Relaxed structures: P6/mmm NbAu2(11-20) on Fm-3m Au(100)

3 cells of NbAu2(11-20) on 8 of Au(100), with [0001] along [001]; the film is strained by +2.1% and +0.3% in the plane and −1.0% along its normal. The learned potential PET-MAD placed the film on the substrate, for up to three pairs of terminations. DFT then relaxed up to 6 Å on each side of the interface, with the rest of the substrate held and the rest of the film rigid, and the same atoms of each slab alone.

The interface (78 Au and 15 Nb atoms), relaxed in r2SCAN+rVV10:
93
Lattice="5.8147 5.8147 0 -5.8147 5.8147 0 0 0 35.84" pbc="T T F"
Au -1.451 4.355 6.927
Au 1.456 4.355 6.927
Au -4.358 7.262 6.927
Au -1.451 7.262 6.927
Au 1.456 7.262 6.927
Au 4.364 7.262 6.927
Au -1.451 10.17 6.927
Au 1.456 10.17 6.927
Au 0.001 2.9 8.964
Au -2.906 5.807 8.964
Au 0.001 5.807 8.964
Au 2.908 5.807 8.964
Au -2.906 8.715 8.964
Au 0.001 8.715 8.964
Au 2.908 8.715 8.964
Au 0.001 11.622 8.964
Au -1.447 1.457 11.032
Au -4.354 4.364 11.032
Au -1.447 4.364 11.032
Au 1.46 4.364 11.032
Au -4.354 7.271 11.032
Au -1.447 7.271 11.032
Au 1.46 7.271 11.032
Au -1.447 10.179 11.032
Au -0.007 2.925 13.031
Au 2.929 5.803 13.014
Au -2.88 2.93 13.069
Au -5.806 5.806 13.054
Au -2.897 5.814 13.11
Au -0.012 5.798 13.069
Au -2.888 8.723 13.054
Au 0.025 8.707 13.083
Au 1.387 1.53 14.938
Au 1.557 7.175 14.919
Au 4.349 4.383 14.968
Au -1.372 4.289 15.054
Au -4.339 4.392 15.214
Au -1.475 7.256 15.214
Au 1.488 4.359 15.362
Au 4.373 7.243 15.36
Au 0.513 8.218 17.126
Au 0.228 2.687 17.278
Au 2.684 6.048 17.287
Au -2.329 9.021 17.342
Au -0.29 11.059 17.342
Au -2.726 3.57 17.358
Au -0.656 5.643 17.358
Au -3.594 6.511 17.354
Au 1.092 5.693 19.55
Au -0.906 7.679 19.49
Au 1.051 9.636 19.49
Nb 0.162 0.921 19.622
Nb 1.994 2.751 19.622
Au -0.805 3.722 19.556
Nb 3.912 4.818 19.609
Au 3.038 7.639 19.55
Au -2.732 5.648 19.698
Nb 1.056 7.676 21.805
Au -1.828 8.623 21.841
Au 0.106 10.557 21.841
Au 0.112 2.803 21.898
Nb -2.789 3.745 21.85
Au 2.06 4.73 21.871
Nb -0.829 5.706 21.85
Au -3.796 6.71 21.898
Au 3.999 6.669 21.871
Nb 0.104 0.87 24.148
Nb 2.042 2.808 24.148
Au -0.873 3.789 24.147
Nb 3.98 4.746 24.148
Au -2.789 5.71 24.147
Au 1.066 5.728 24.147
Au -0.851 7.648 24.147
Au 3.004 7.666 24.147
Au 1.087 9.586 24.147
Au 0.109 2.812 26.414
Au 2.047 4.751 26.414
Au -3.772 6.688 26.412
Au 3.985 6.689 26.414
Au -1.834 8.626 26.412
Au 0.105 10.564 26.412
Nb -2.808 3.779 26.534
Nb -0.869 5.717 26.534
Nb 1.069 7.656 26.534
Nb 0.106 0.874 28.545
Nb 2.044 2.812 28.545
Nb 3.982 4.75 28.545
Au -0.794 3.723 28.846
Au 1.144 5.661 28.846
Au -2.861 5.793 28.847
Au 3.082 7.599 28.846
Au -0.923 7.731 28.847
Au 1.016 9.669 28.847

The strained slab of P6/mmm NbAu2(11-20) alone (30 Au and 15 Nb atoms), relaxed in r2SCAN+rVV10:
45
Lattice="5.8147 5.8147 0 -5.8147 5.8147 0 0 0 23.04" pbc="T T F"
Au -0.821 3.738 6.847
Au 1.12 5.673 6.845
Au -2.862 5.779 6.844
Au 3.056 7.614 6.847
Au -0.922 7.715 6.846
Au 1.014 9.656 6.844
Nb 0.1 0.882 7.15
Nb 2.035 2.816 7.15
Nb 3.974 4.755 7.151
Nb -2.811 3.786 9.125
Nb -0.872 5.725 9.126
Nb 1.066 7.663 9.126
Au 0.097 2.818 9.256
Au 2.035 4.757 9.256
Au -3.777 6.692 9.256
Au 3.973 6.695 9.256
Au -1.839 8.63 9.256
Au 0.099 10.568 9.256
Nb 0.095 0.875 11.524
Nb 2.034 2.814 11.524
Au -0.881 3.795 11.523
Nb 3.972 4.752 11.524
Au -2.798 5.715 11.524
Au 1.057 5.733 11.523
Au -0.86 7.654 11.524
Au 2.995 7.671 11.523
Au 1.079 9.592 11.524
Au 0.1 2.818 13.791
Au 2.038 4.756 13.791
Au -3.781 6.693 13.789
Au 3.977 6.695 13.791
Au -1.842 8.632 13.789
Au 0.096 10.57 13.789
Nb -2.816 3.785 13.911
Nb -0.878 5.723 13.911
Nb 1.06 7.661 13.911
Nb 0.097 0.879 15.921
Nb 2.036 2.817 15.921
Nb 3.974 4.755 15.921
Au -0.803 3.728 16.222
Au 1.135 5.666 16.222
Au -2.869 5.798 16.224
Au 3.074 7.605 16.222
Au -0.931 7.737 16.224
Au 1.007 9.675 16.224
